Relaxed point defects in ZnMg4Se5 (Cmc21)

Each is one defect in a periodic cell, named by the atoms that it adds and removes. Nearby atoms may have rearranged, and its site needn't be the most stable one. Unless it was free, the lattice is the bulk crystal's, which may come from another functional.

Se in place of one Mg atom (Mg23Se31Zn6, charge +1, atomic moments summing to 0.7 μB), relaxed in r2SCAN:
60
Lattice="0 7.2317 -6.7607 -10.4581 3.6158 0 0 7.2317 13.5214" pbc="T T T"
Se -1.991 6.004 -4.188
Se -8.445 9.632 -4.194
Se -4.184 9.615 -4.171
Zn -10.435 8.388 -3.495
Mg -6.321 8.431 -3.383
Mg -2.03 8.463 -3.443
Se -10.39 8.273 -0.959
Se -4.282 4.767 -0.874
Se -8.443 4.853 -0.817
Se -6.305 8.47 -0.808
Se -1.986 8.595 -0.824
Se -8.444 12.078 -0.8
Se -2.058 6.014 -0.47
Mg -4.129 2.322 0.046
Zn -0.011 2.323 0.051
Mg -6.368 6.08 0.057
Mg -8.401 9.675 0.059
Mg -4.22 9.673 0.066
Zn -10.351 13.34 0.067
Se -10.438 6.129 2.484
Se -10.441 13.361 2.502
Se -6.263 6.002 2.594
Se -1.999 6.005 2.636
Se -8.449 9.62 2.606
Se -4.189 9.613 2.606
Se -6.268 13.22 2.588
Mg -8.402 4.839 3.384
Mg -4.142 4.812 3.401
Zn -10.456 8.429 3.385
Mg -6.314 8.43 3.419
Mg -2.033 8.469 3.383
Mg -8.403 12.071 3.402
Mg -4.137 12.051 3.406
Zn -10.447 15.663 3.394
Se -0.013 4.733 5.859
Se -10.443 15.566 5.863
Se -6.269 15.708 5.942
Se -4.18 4.837 5.963
Se -2.009 8.448 5.955
Se -6.285 8.452 5.975
Se -8.449 12.069 5.968
Se -4.185 12.076 5.974
Zn -0.004 9.646 6.732
Mg -2.03 13.212 6.742
Mg -8.41 16.858 6.746
Mg -6.301 6.032 6.787
Mg -2.05 6.012 6.776
Mg -8.419 9.628 6.766
Mg -4.148 9.635 6.751
Mg -6.32 13.27 6.75
Se -10.456 13.328 9.211
Se -1.999 5.992 9.35
Se -8.449 9.617 9.341
Se -4.175 9.588 9.321
Se -6.283 13.246 9.322
Mg -4.155 12.028 10.016
Mg -6.313 8.423 10.129
Mg -2.034 8.438 10.12
Mg -8.411 12.061 10.114
Se -1.999 8.437 12.71

Se in place of one Mg atom (Mg23Se31Zn6, charge -1, atomic moments summing to 0.6 μB), loosely relaxed in r2SCAN:
60
Lattice="0 7.2317 -6.7607 -10.4581 3.6158 0 0 7.2317 13.5214" pbc="T T T"
Se -1.986 6.025 -4.187
Se -8.431 9.616 -4.16
Se -4.208 9.613 -4.166
Zn -10.444 8.445 -3.366
Mg -2.06 8.471 -3.377
Mg -6.309 8.453 -3.218
Se -9.035 4.655 -0.923
Se -10.437 8.416 -0.888
Se -3.928 4.773 -0.839
Se -2.003 8.526 -0.798
Se -8.463 12.086 -0.817
Se -6.244 8.462 -0.727
Se -6.603 4.864 -0.289
Mg -4.286 2.435 0.032
Mg -1.977 6.114 0.044
Mg -8.32 9.628 -0.018
Mg -4.195 9.675 -0.015
Zn -10.443 13.292 0.003
Zn -0.235 2.575 0.061
Se -0.016 2.533 2.503
Se -6.256 13.215 2.512
Se -10.433 13.373 2.486
Se -6.267 5.976 2.581
Se -1.992 6.026 2.61
Se -8.454 9.645 2.578
Se -4.147 9.65 2.576
Mg -6.294 8.413 3.275
Mg -8.388 4.848 3.36
Mg -4.161 4.824 3.377
Zn -10.442 8.444 3.4
Mg -2.023 8.475 3.382
Mg -8.389 12.079 3.38
Mg -4.126 12.068 3.387
Zn -10.418 15.659 3.424
Se -10.442 8.359 5.876
Se -6.253 8.465 5.886
Se -10.394 15.557 5.89
Se -6.27 15.558 5.894
Se -4.136 4.883 5.952
Se -1.976 8.455 5.962
Se -8.43 12.056 5.966
Se -4.135 12.064 5.96
Mg -6.303 6.029 6.685
Mg -8.38 9.609 6.736
Mg -4.127 9.628 6.733
Mg -2.014 6.024 6.794
Mg -6.28 13.194 6.814
Mg -1.979 13.249 6.756
Zn -10.442 13.282 6.767
Mg -8.269 16.871 6.794
Se -0.021 9.764 9.236
Se -8.42 9.619 9.317
Se -4.182 9.624 9.301
Se -1.97 6.033 9.379
Se -6.273 13.244 9.38
Mg -6.291 8.404 10.101
Mg -8.431 12.081 10.105
Mg -2.049 8.489 10.184
Mg -4.124 12.055 10.152
Se -2.137 8.465 12.754

Se in place of one Mg atom (Mg23Se31Zn6, charge -3, atomic moments summing to 0.6 μB), relaxed in r2SCAN:
60
Lattice="0 7.2317 -6.7607 -10.4581 3.6158 0 0 7.2317 13.5214" pbc="T T T"
Se -1.921 6.071 -4.292
Se -8.405 9.638 -4.23
Se -4.274 9.721 -4.194
Mg -2.104 8.514 -3.482
Zn -10.407 8.452 -3.449
Mg -6.299 8.433 -3.284
Se -4 5.125 -0.897
Se -10.4 8.371 -0.93
Se -1.958 8.535 -0.864
Se -6.242 8.437 -0.776
Se -8.418 12.06 -0.844
Se -7.023 4.558 -0.676
Zn -0.495 2.535 0.011
Mg -4.843 2.889 -0.028
Mg -1.917 6.098 -0.015
Mg -8.3 9.584 -0.031
Mg -4.177 9.591 -0.022
Zn -10.404 13.266 -0.039
Se -0.004 2.546 2.457
Se -6.197 13.218 2.502
Se -10.394 13.337 2.451
Se -1.947 6.032 2.589
Se -8.396 9.636 2.581
Se -4.095 9.649 2.587
Se -6.208 6.068 2.703
Mg -8.324 4.872 3.281
Mg -4.15 4.88 3.432
Zn -10.412 8.439 3.386
Mg -6.237 8.434 3.402
Mg -1.974 8.462 3.408
Mg -8.335 12.078 3.369
Mg -4.061 12.077 3.41
Zn -10.356 15.616 3.461
Se -10.379 8.356 5.884
Se -8.366 11.977 5.943
Se -10.453 15.351 5.893
Se -6.409 15.452 5.897
Se -4.065 4.833 6.016
Se -1.935 8.384 5.987
Se -6.152 8.506 5.998
Se -4.008 12.089 5.971
Mg -1.805 13.542 6.614
Mg -6.247 6.017 6.652
Mg -8.416 16.883 6.658
Mg -8.324 9.588 6.812
Mg -3.995 9.679 6.838
Mg -6.21 13.137 6.797
Mg -1.958 5.988 6.868
Zn -10.365 13.156 6.855
Se -6.235 13.225 9.326
Se -10.289 13.344 9.29
Se -1.896 6.058 9.444
Se -8.366 9.608 9.369
Se -4.024 9.615 9.388
Mg -6.2 8.43 10.144
Mg -4.056 12.105 10.141
Mg -1.801 8.507 10.48
Mg -8.22 12.001 10.541
Se -10.072 11.454 12.39
Se -2.678 8.755 12.902

Mg in place of one Se atom (Mg25Se29Zn6, charge +2), relaxed in r2SCAN:
60
Lattice="0 7.2317 -6.7607 -10.4581 3.6158 0 0 7.2317 13.5214" pbc="T T T"
Se -4.104 9.64 -4.185
Se -1.969 6.122 -4.136
Se -8.433 9.72 -4.13
Mg -6.257 8.496 -3.357
Zn -10.433 8.554 -3.446
Mg -1.974 8.571 -3.275
Zn -0.03 2.466 -1.707
Se -4.199 4.886 -0.805
Se -10.453 8.355 -0.783
Se -6.251 8.506 -0.801
Se -8.537 4.938 -0.681
Se -1.981 8.469 -0.735
Se -8.476 12.093 -0.701
Mg -4.176 2.483 0.014
Mg -6.283 6.111 0.019
Mg -2.104 6.04 0.071
Mg -8.339 9.659 0.067
Mg -4.128 9.667 0.065
Zn -0.014 9.663 0.144
Mg -10.359 6.328 1.092
Se -1.981 5.901 2.629
Se -6.342 5.992 2.58
Se -8.498 9.503 2.626
Se -4.17 9.55 2.628
Se -0.004 9.695 2.594
Se -6.288 13.176 2.653
Zn -0.013 4.541 3.396
Mg -4.187 4.827 3.427
Mg -6.312 8.41 3.444
Mg -2.041 8.37 3.439
Mg -8.423 11.979 3.432
Mg -4.152 11.982 3.436
Zn -0.009 12.003 3.443
Mg -8.447 4.917 3.53
Se -0.014 4.655 5.869
Se -10.455 15.583 5.933
Se -4.209 4.844 5.988
Se -2.043 8.417 6.038
Se -6.278 8.452 6.009
Se -8.439 12.029 6.033
Se -4.172 12.104 6.012
Se -6.283 15.729 5.997
Zn -0.014 9.613 6.505
Mg -2.048 5.943 6.789
Mg -6.305 6.036 6.848
Mg -8.44 9.558 6.799
Mg -4.175 9.666 6.812
Mg -2.037 13.241 6.798
Mg -6.311 13.288 6.79
Mg -8.419 16.86 6.806
Se -2.013 5.946 9.382
Se -8.472 9.584 9.393
Se -4.22 9.657 9.389
Se -0.007 9.742 9.376
Se -6.265 13.295 9.367
Mg -2.176 8.367 10.114
Mg -8.302 12.009 10.117
Mg -6.328 8.389 10.182
Mg -4.127 12.108 10.152
Se -1.95 8.532 12.805

Mg in place of one Se atom (Mg25Se29Zn6, charge +4), relaxed in r2SCAN:
60
Lattice="0 7.2317 -6.7607 -10.4581 3.6158 0 0 7.2317 13.5214" pbc="T T T"
Se -8.531 9.668 -4.253
Se -2.028 5.881 -4.226
Se -4.19 9.786 -4.223
Mg -2.153 8.285 -3.691
Zn -10.441 8.333 -3.424
Mg -6.379 8.657 -3.373
Mg -9.041 11.869 -3.221
Mg -6.438 6.118 -1.203
Se -0.006 4.776 -0.957
Se -2.084 8.67 -1.037
Se -8.548 4.862 -0.759
Se -6.293 8.579 -0.815
Se -8.492 12.141 -0.815
Se -4.203 4.933 -0.653
Mg -1.929 6.217 -0.189
Mg -4.211 2.311 -0.148
Zn -0.087 2.492 -0.081
Mg -8.447 9.675 -0.051
Zn -0.024 9.702 0.016
Mg -4.228 9.785 0.032
Mg -4.107 4.956 1.895
Se -0.109 9.754 2.438
Se -0.187 2.647 2.454
Se -1.969 6.082 2.493
Se -8.448 9.765 2.522
Se -6.295 13.174 2.55
Se -4.172 9.656 2.563
Zn -10.269 8.546 3.364
Zn -0.089 12.027 3.388
Mg -8.505 12.225 3.414
Mg -2.091 8.522 3.492
Mg -4.159 12.102 3.48
Mg -6.322 9.152 3.675
Mg -2.315 3.861 4.339
Se -4.186 4.904 5.746
Se -0.171 4.774 5.805
Se -0.072 11.911 5.838
Se -6.366 8.467 6.044
Se -2.107 8.504 6.021
Se -8.52 12.062 5.989
Se -6.377 15.653 6.024
Se -4.328 12.059 6.051
Mg -2.112 13.156 6.694
Mg -8.53 16.848 6.677
Mg -6.306 6.025 6.758
Zn -0.068 9.649 6.767
Mg -8.511 9.652 6.832
Mg -2.196 6.125 6.877
Mg -4.222 9.653 6.909
Mg -6.431 13.249 6.884
Se -0.057 9.709 9.227
Se -2.065 6.032 9.401
Se -8.516 9.558 9.377
Se -4.273 9.579 9.48
Se -6.341 13.314 9.598
Mg -4.165 12.004 10.058
Mg -6.4 8.345 10.199
Mg -2.079 8.464 10.186
Mg -8.589 11.975 10.157
Se -2.035 8.425 12.775

Mg in place of one Se atom (Mg25Se29Zn6, charge -2), loosely relaxed in r2SCAN:
60
Lattice="0 7.2317 -6.7607 -10.4581 3.6158 0 0 7.2317 13.5214" pbc="T T T"
Se -2.035 5.979 -4.207
Se -4.211 9.596 -4.16
Se -8.462 9.651 -4.168
Zn -0.001 4.777 -3.424
Mg -2.063 8.434 -3.366
Mg -6.332 8.497 -3.284
Se -0.041 4.6 -1.014
Se -8.456 4.833 -0.763
Se -4.223 4.842 -0.782
Se -2.093 8.346 -0.79
Se -8.497 12.064 -0.79
Se -6.382 8.501 -0.718
Mg -4.175 2.417 0.049
Zn -0.042 2.396 0.051
Mg -6.327 6.059 0.067
Mg -8.642 9.619 0.117
Mg -4.162 9.604 0.057
Zn -0.106 9.592 0.062
Mg -1.996 5.8 0.289
Zn -0.308 7.126 1.819
Se -0.049 2.526 2.507
Se -6.2 5.927 2.619
Se -0.016 9.856 2.552
Se -6.308 13.156 2.605
Se -8.359 9.508 2.691
Se -4.027 9.469 2.652
Mg -3.774 4.929 3.204
Mg -0.648 5.087 3.331
Mg -8.436 4.894 3.391
Mg -6.205 8.356 3.418
Mg -4.161 11.928 3.382
Mg -8.514 11.985 3.394
Zn -10.446 15.757 3.358
Mg -1.899 8.085 3.648
Se -0.096 4.663 5.915
Se -4.201 4.792 5.939
Se -0.009 11.974 5.873
Se -6.309 8.412 6.016
Se -8.483 12.049 5.982
Se -4.237 12.055 5.964
Se -6.305 15.671 5.963
Se -2.071 8.493 6.187
Mg -8.506 9.566 6.729
Mg -2.081 13.224 6.748
Mg -6.326 5.947 6.775
Mg -2.094 5.98 6.783
Mg -4.233 9.653 6.842
Zn -0.012 9.668 6.779
Mg -6.356 13.252 6.786
Mg -8.426 16.858 6.79
Se -10.456 13.322 9.241
Se -8.416 9.686 9.333
Se -2.079 6.018 9.387
Se -4.25 9.646 9.402
Se -6.287 13.301 9.357
Mg -2.084 8.471 10.123
Mg -6.354 8.376 10.152
Mg -8.394 12.108 10.186
Mg -4.177 12.085 10.193
Se -2.057 8.434 12.711

Mg in place of one Se atom (Mg25Se29Zn6, charge -4), relaxed in r2SCAN:
60
Lattice="0 7.2317 -6.7607 -10.4581 3.6158 0 0 7.2317 13.5214" pbc="T T T"
Se -1.997 5.999 -4.21
Se -8.388 9.559 -4.186
Se -4.168 9.622 -4.228
Mg -6.238 8.399 -3.415
Mg -2.042 8.474 -3.404
Zn -10.429 8.429 -3.33
Mg -8.293 11.965 -3.261
Se -0.02 4.754 -0.889
Se -6.239 8.426 -0.85
Se -2.008 8.476 -0.86
Se -8.372 4.889 -0.848
Se -4.123 4.903 -0.825
Se -8.446 12.004 -0.699
Mg -4.105 2.48 -0.015
Zn -10.418 6.07 -0.046
Mg -4.112 9.687 0.001
Mg -6.235 6.042 0.066
Mg -8.395 9.556 0.103
Zn -0.037 9.616 0.164
Mg -1.991 6.129 0.416
Se -10.335 5.765 2.39
Se -4.281 9.847 2.548
Se -6.219 5.896 2.604
Se -8.212 9.337 2.601
Se -0.075 9.868 2.576
Se -6.38 13.289 2.711
Zn -1.715 6.23 2.858
Mg -0.017 4.53 3.325
Mg -3.827 4.972 3.304
Mg -2.255 8.565 3.343
Zn -0.054 12.16 3.344
Mg -4.147 12.275 3.284
Mg -6.086 8.32 3.462
Mg -9.877 11.13 3.466
Mg -1.967 6.063 5.416
Se -8.573 11.986 5.85
Se -4.186 12.138 5.914
Se -10.421 15.651 5.876
Se -4.264 4.836 5.976
Se -10.311 8.21 5.977
Se -6.229 8.434 6.042
Se -6.259 15.743 5.955
Se -2.051 8.642 6.053
Mg -6.417 13.234 6.53
Mg -2.038 13.27 6.731
Mg -8.406 9.604 6.811
Mg -4.166 9.722 6.814
Zn -10.453 13.299 6.755
Mg -8.393 16.919 6.756
Mg -6.299 5.988 6.953
Se -1.985 6.1 9.245
Se -6.245 13.243 9.174
Se -10.416 13.398 9.247
Se -8.411 9.716 9.383
Se -4.185 9.69 9.382
Mg -6.314 8.447 10.125
Mg -2.02 8.455 10.052
Mg -8.355 12.141 10.102
Mg -4.144 12.107 10.151
Se -1.987 8.486 12.662

Mg in place of one Se atom (Mg25Se29Zn6, charge +3, atomic moments summing to 0.2 μB), relaxed in r2SCAN:
60
Lattice="0 7.2317 -6.7607 -10.4581 3.6158 0 0 7.2317 13.5214" pbc="T T T"
Se -2.052 5.89 -4.224
Se -8.498 9.686 -4.228
Se -4.142 9.844 -4.18
Mg -2.084 8.291 -3.627
Zn -10.451 8.396 -3.404
Mg -6.322 8.659 -3.381
Mg -6.456 6.126 -1.14
Se -2.081 8.655 -1
Se -0.05 4.793 -0.938
Se -8.489 12.156 -0.864
Se -8.577 4.849 -0.794
Se -6.31 8.597 -0.817
Se -4.25 4.936 -0.616
Mg -4.184 2.379 -0.052
Zn -0.092 2.504 -0.055
Mg -2.015 6.178 -0.116
Mg -8.477 9.702 -0.07
Zn -0.017 9.719 -0.02
Mg -4.219 9.756 0.058
Mg -4.576 5.195 2.161
Se -0.057 9.72 2.429
Se -0.113 2.612 2.456
Se -2.084 6.037 2.525
Se -8.408 9.695 2.516
Se -4.184 9.611 2.583
Se -6.293 13.211 2.553
Zn -10.335 8.558 3.276
Mg -8.649 4.817 3.383
Mg -6.307 8.565 3.429
Zn -0.053 12.005 3.382
Mg -8.444 12.152 3.418
Mg -2.065 8.491 3.465
Mg -4.211 12.049 3.478
Mg -2.404 3.913 4.297
Se -0.189 4.784 5.764
Se -4.194 4.899 5.833
Se -0.051 11.938 5.841
Se -6.364 8.455 5.943
Se -2.086 8.507 6.013
Se -8.51 12.085 6
Se -4.312 12.077 6.044
Se -6.333 15.679 6.036
Mg -2.107 13.182 6.697
Mg -8.496 16.851 6.712
Mg -6.336 6.047 6.764
Mg -8.498 9.641 6.753
Mg -4.239 9.654 6.84
Zn -0.06 9.678 6.778
Mg -2.179 6.125 6.894
Mg -6.406 13.263 6.894
Se -0.065 9.743 9.241
Se -8.505 9.563 9.323
Se -2.071 5.991 9.423
Se -4.269 9.592 9.423
Se -6.328 13.311 9.603
Mg -8.582 11.985 10.124
Mg -6.384 8.376 10.204
Mg -2.094 8.452 10.172
Mg -4.161 11.993 10.168
Se -2.049 8.45 12.765

Mg in place of one Se atom (Mg25Se29Zn6, charge +1, atomic moments summing to 0.4 μB), relaxed in r2SCAN:
60
Lattice="0 7.2317 -6.7607 -10.4581 3.6158 0 0 7.2317 13.5214" pbc="T T T"
Se -1.972 6.044 -4.112
Se -8.357 9.551 -4.116
Se -4 9.612 -4.135
Zn -10.422 8.516 -3.385
Mg -6.155 8.443 -3.326
Mg -1.719 8.548 -3.334
Mg -8.65 12.008 -3.335
Zn -0.02 2.437 -1.632
Se -4.199 4.878 -0.763
Se -10.453 8.351 -0.777
Se -6.245 8.493 -0.769
Se -1.968 8.483 -0.768
Se -8.479 12.088 -0.761
Se -8.504 4.904 -0.7
Mg -4.11 9.674 0.043
Mg -4.161 2.478 0.076
Mg -6.292 6.1 0.07
Mg -2.099 6.073 0.086
Mg -8.341 9.681 0.082
Zn -10.454 13.309 0.089
Mg -10.388 6.294 1.257
Se -6.445 5.949 2.618
Se -2.099 6.055 2.635
Se -8.502 9.593 2.629
Se -4.225 9.599 2.613
Se -0.006 9.729 2.561
Se -6.293 13.225 2.621
Zn -0.12 4.573 3.246
Mg -4.223 4.835 3.405
Mg -6.367 8.404 3.413
Mg -2.081 8.471 3.433
Mg -8.418 12.028 3.42
Mg -4.176 12.019 3.418
Zn -0.007 12.017 3.431
Se -0.021 4.69 5.812
Se -10.447 15.588 5.927
Se -4.213 4.859 5.98
Se -2.04 8.45 6.039
Se -6.281 8.468 5.988
Se -8.427 12.057 6.031
Se -4.164 12.114 5.997
Se -6.265 15.733 6.002
Zn -0.005 9.624 6.546
Mg -6.33 6.039 6.803
Mg -2.036 5.955 6.757
Mg -8.459 9.567 6.763
Mg -4.182 9.677 6.807
Mg -2.025 13.231 6.836
Mg -6.294 13.295 6.806
Mg -8.411 16.848 6.838
Se -2.018 5.945 9.361
Se -8.468 9.591 9.37
Se -4.211 9.637 9.383
Se -0.001 9.694 9.414
Se -6.219 13.25 9.376
Mg -2.167 8.353 10.13
Mg -8.284 12.003 10.139
Mg -6.329 8.413 10.185
Mg -4.105 12.063 10.197
Se -1.969 8.508 12.806

Mg in place of one Se atom (Mg25Se29Zn6, charge -1, atomic moments summing to 0.3 μB), loosely relaxed in r2SCAN:
60
Lattice="0 7.2317 -6.7607 -10.4581 3.6158 0 0 7.2317 13.5214" pbc="T T T"
Se -2.034 5.983 -4.183
Se -8.483 9.645 -4.148
Se -4.21 9.64 -4.15
Zn -0.019 4.77 -3.394
Mg -2.07 8.447 -3.398
Mg -6.333 8.481 -3.315
Se -0.033 4.619 -0.962
Se -8.456 4.814 -0.764
Se -4.199 4.851 -0.756
Se -2.093 8.412 -0.821
Se -8.498 12.077 -0.785
Se -6.354 8.473 -0.744
Zn -0.031 2.375 0.039
Mg -4.183 9.62 0.042
Zn -0.093 9.63 0.031
Mg -4.173 2.415 0.056
Mg -6.333 6.039 0.066
Mg -8.547 9.612 0.057
Mg -2.006 5.926 0.158
Zn -0.253 7.161 1.693
Se -0.059 2.556 2.495
Se -6.232 5.95 2.623
Se -4.08 9.479 2.629
Se -0.038 9.75 2.552
Se -6.264 13.19 2.602
Se -8.412 9.572 2.668
Mg -3.851 4.943 3.306
Mg -0.588 5.065 3.33
Mg -8.453 4.895 3.39
Mg -6.259 8.374 3.422
Mg -4.147 11.934 3.407
Mg -8.414 12.048 3.422
Zn -0.002 12.071 3.411
Mg -2.027 8.056 3.526
Se -0.086 4.698 5.916
Se -0.016 11.944 5.895
Se -4.212 4.81 5.971
Se -6.311 8.431 6.005
Se -8.473 12.047 5.999
Se -4.228 12.04 5.979
Se -6.298 15.669 5.985
Se -2.057 8.438 6.089
Mg -6.333 5.981 6.778
Mg -2.098 5.969 6.83
Mg -8.489 9.577 6.761
Mg -4.198 9.626 6.827
Zn -0.027 9.634 6.781
Mg -6.342 13.244 6.808
Mg -2.081 13.211 6.767
Mg -8.433 16.84 6.804
Se -0.014 9.7 9.247
Se -2.05 5.991 9.411
Se -8.447 9.626 9.359
Se -4.222 9.63 9.394
Se -6.292 13.267 9.379
Mg -6.332 8.396 10.175
Mg -2.074 8.451 10.161
Mg -8.418 12.072 10.179
Mg -4.167 12.068 10.202
Se -2.052 8.428 12.741

Mg in place of one Se atom (Mg25Se29Zn6, charge -3, atomic moments summing to 0.4 μB), relaxed in r2SCAN:
60
Lattice="0 7.2317 -6.7607 -10.4581 3.6158 0 0 7.2317 13.5214" pbc="T T T"
Se -2.001 5.975 -4.211
Se -8.39 9.578 -4.186
Se -4.123 9.647 -4.207
Mg -6.221 8.421 -3.433
Mg -2.041 8.42 -3.354
Zn -10.428 8.437 -3.346
Se -10.426 8.326 -0.894
Se -6.202 8.42 -0.868
Se -8.351 4.864 -0.848
Se -4.099 4.875 -0.781
Se -2.002 8.369 -0.791
Se -8.461 12.033 -0.749
Zn -10.418 6.002 -0.079
Mg -4.103 2.438 -0.011
Mg -8.344 9.579 0.014
Mg -4.083 9.643 0.027
Mg -6.224 6.037 0.054
Zn -0.065 9.646 0.067
Mg -1.924 5.96 0.438
Se -10.391 5.822 2.381
Se -8.143 9.447 2.529
Se -0.044 9.888 2.503
Se -6.238 5.934 2.599
Se -4.197 9.76 2.582
Se -6.398 13.238 2.69
Zn -1.737 6.309 2.95
Mg -10.358 8.255 3.125
Mg -3.901 4.988 3.335
Mg -4.164 12.226 3.256
Zn -0.07 12.174 3.333
Mg -8.33 4.769 3.454
Mg -6.095 8.341 3.477
Mg -9.753 11.225 3.486
Mg -2.132 8.703 3.569
Mg -2.051 6.152 5.58
Se -10.397 8.232 5.809
Se -8.59 11.992 5.868
Se -4.202 12.131 5.893
Se -10.431 15.652 5.855
Se -4.269 4.802 5.988
Se -6.275 8.431 6.044
Se -6.268 15.721 5.962
Se -2.079 8.703 6.181
Mg -6.413 13.226 6.557
Mg -2.055 13.253 6.727
Mg -8.483 9.58 6.781
Zn -10.426 13.344 6.791
Mg -8.394 16.901 6.754
Mg -6.323 5.982 6.936
Mg -4.251 9.76 6.861
Se -2.006 6.071 9.188
Se -6.232 13.245 9.193
Se -10.408 13.393 9.268
Se -8.434 9.693 9.353
Se -4.229 9.673 9.417
Mg -2.041 8.435 10.017
Mg -6.35 8.397 10.13
Mg -8.342 12.121 10.1
Mg -4.144 12.09 10.188
Se -1.993 8.455 12.633

Zn in place of one Se atom (Mg24Se29Zn7, charge +4), relaxed in r2SCAN:
60
Lattice="0 7.2317 -6.7607 -10.4581 3.6158 0 0 7.2317 13.5214" pbc="T T T"
Se -8.427 9.677 -4.3
Se -1.921 6.093 -4.177
Se -4.271 9.676 -4.173
Mg -6.42 8.361 -3.456
Zn -10.366 8.531 -3.418
Mg -7.931 11.837 -3.175
Mg -2.538 8.25 -3.094
Zn -10.285 6.136 -0.96
Se -10.302 8.495 -0.967
Se -8.327 4.84 -0.858
Se -6.172 8.472 -0.887
Se -4.062 4.872 -0.833
Se -1.98 8.58 -0.704
Se -8.404 12.081 -0.741
Se -1.99 1.485 -0.58
Mg -1.872 6.153 -0.138
Mg -6.257 6.092 0.021
Mg -8.241 9.638 0.056
Mg -4.159 9.694 0.135
Zn -10.371 13.296 0.068
Zn -2.884 3.478 0.933
Se -1.949 5.475 2.366
Se -10.433 13.287 2.516
Se -6.179 6.057 2.585
Se -8.376 9.573 2.627
Se -4.179 9.563 2.678
Se -6.254 13.1 2.655
Mg -2.031 8.577 3.505
Mg -8.398 12.036 3.476
Mg -4.128 11.992 3.519
Zn -0.026 11.959 3.46
Mg -4.169 4.823 3.593
Mg -6.272 8.421 3.585
Zn -10.37 8.824 3.628
Se -10.456 8.352 5.944
Se -0.054 11.956 5.918
Se -6.37 15.61 5.906
Se -8.477 12.063 6.035
Se -4.157 4.875 6.089
Se -1.968 8.411 6.056
Se -6.254 8.469 6.121
Se -4.134 12.062 6.085
Mg -8.452 16.849 6.649
Mg -8.407 9.641 6.83
Mg -4.099 9.621 6.815
Mg -6.308 13.203 6.752
Zn -10.44 13.288 6.823
Mg -2.036 13.309 6.775
Mg -6.283 6.043 6.889
Mg -2.03 6 6.932
Se -6.209 13.202 9.319
Se -8.534 9.571 9.375
Se -10.388 13.407 9.357
Se -2.009 5.984 9.498
Se -4.187 9.544 9.52
Mg -4.048 12.082 9.958
Mg -6.495 8.269 10.096
Mg -1.927 8.427 10.108
Mg -8.316 12.004 10.066
Mg -4.311 9.596 12.135

Zn in place of one Se atom (Mg24Se29Zn7, charge -2), relaxed in r2SCAN:
60
Lattice="0 7.2317 -6.7607 -10.4581 3.6158 0 0 7.2317 13.5214" pbc="T T T"
Se -2.029 5.943 -4.263
Se -8.301 9.503 -4.244
Se -3.915 9.564 -4.117
Zn -10.411 8.479 -3.488
Mg -6.13 8.432 -3.375
Mg -8.861 11.857 -3.265
Mg -1.561 8.295 -3.232
Se -0.009 4.797 -1.065
Se -8.408 4.814 -0.951
Se -6.289 8.431 -0.791
Se -4.171 4.844 -0.75
Se -2.027 8.44 -0.675
Se -8.45 12.041 -0.687
Zn -0.035 2.402 0.003
Mg -6.37 5.985 0.041
Mg -4.175 9.637 0.015
Zn -0.005 9.677 0.014
Mg -4.035 2.404 0.073
Mg -1.985 5.97 0.09
Mg -8.473 9.571 0.055
Zn -10.454 6.309 2.287
Se -0.013 9.755 2.516
Se -6.52 5.892 2.615
Se -2.148 6.113 2.647
Se -4.282 9.649 2.588
Se -8.461 9.709 2.619
Se -6.267 13.329 2.585
Mg -4.242 4.813 3.341
Mg -6.42 8.366 3.34
Zn -10.455 15.673 3.343
Zn -0.088 4.694 3.425
Mg -2.112 8.52 3.354
Mg -8.387 12.111 3.362
Mg -4.181 12.078 3.36
Se -10.441 15.612 5.826
Se -4.223 4.841 5.947
Se -6.291 8.451 5.926
Se -4.187 12.077 5.915
Se -0.005 4.78 5.984
Se -2.012 8.491 5.951
Se -8.42 12.109 5.958
Se -6.214 15.731 5.982
Mg -2.07 6.017 6.722
Mg -4.173 9.655 6.71
Zn -10.446 13.315 6.732
Mg -2.046 13.283 6.699
Mg -8.385 16.911 6.724
Mg -6.336 6.03 6.772
Mg -8.413 9.647 6.756
Mg -6.28 13.299 6.756
Se -10.447 13.349 9.18
Se -2.032 5.992 9.298
Se -8.429 9.638 9.33
Se -4.198 9.65 9.27
Se -6.191 13.234 9.312
Mg -2.06 8.455 10.022
Mg -8.37 12.106 10.058
Mg -6.286 8.503 10.186
Mg -4.101 12.034 10.197
Se -2.057 8.418 12.54

Zn in place of one Se atom (Mg24Se29Zn7, charge -4), loosely relaxed in r2SCAN:
60
Lattice="0 7.2317 -6.7607 -10.4581 3.6158 0 0 7.2317 13.5214" pbc="T T T"
Se -8.531 9.763 -4.299
Se -2.152 5.957 -4.226
Se -4.402 9.559 -3.869
Zn -0.039 4.973 -3.474
Mg -6.56 8.443 -3.315
Mg -1.997 8.43 -3.153
Se -10.267 8.285 -1.102
Se -8.116 4.699 -1.039
Se -8.527 12.112 -0.961
Se -6.302 8.371 -0.736
Se -3.97 4.735 -0.606
Se -2.021 8.202 -0.539
Mg -4.12 9.55 -0.072
Mg -8.433 9.689 -0.063
Zn -0.086 9.586 -0.041
Mg -6.151 5.915 0.067
Zn -9.998 5.857 0.176
Mg -3.146 2.504 0.632
Mg -1.629 5.139 0.687
Zn -0.831 2.79 2.034
Se -4.274 9.733 2.532
Se -8.434 9.801 2.525
Se -0.014 9.774 2.492
Se -6.308 13.382 2.542
Se -6.484 5.994 2.599
Mg -9.16 5.24 2.955
Se -2.229 6.155 3.008
Mg -6.394 8.455 3.249
Zn -10.33 8.076 3.339
Zn -0.03 12.09 3.294
Mg -4.163 12.163 3.262
Mg -2.147 8.6 3.351
Mg -8.399 12.154 3.375
Mg -4.35 4.817 3.453
Se -4.166 12.083 5.845
Se -10.409 15.595 5.785
Se -10.436 8.33 5.929
Se -6.282 8.479 5.867
Se -4.307 4.82 6.047
Se -2.029 8.572 5.963
Se -8.4 12.094 5.965
Se -6.079 15.717 6.032
Mg -2.077 6.024 6.44
Mg -6.459 6.042 6.707
Mg -8.422 9.613 6.724
Mg -4.199 9.696 6.732
Zn -10.428 13.323 6.726
Mg -2.019 13.256 6.727
Mg -8.276 16.817 6.69
Mg -6.236 13.325 6.751
Se -2.008 6.019 9.123
Se -10.445 13.403 9.161
Se -8.422 9.623 9.294
Se -4.218 9.668 9.289
Se -6.228 13.243 9.32
Mg -2.051 8.446 9.99
Mg -8.395 12.095 9.998
Mg -6.285 8.521 10.281
Mg -4.137 12.021 10.359
Se -1.831 8.292 12.464
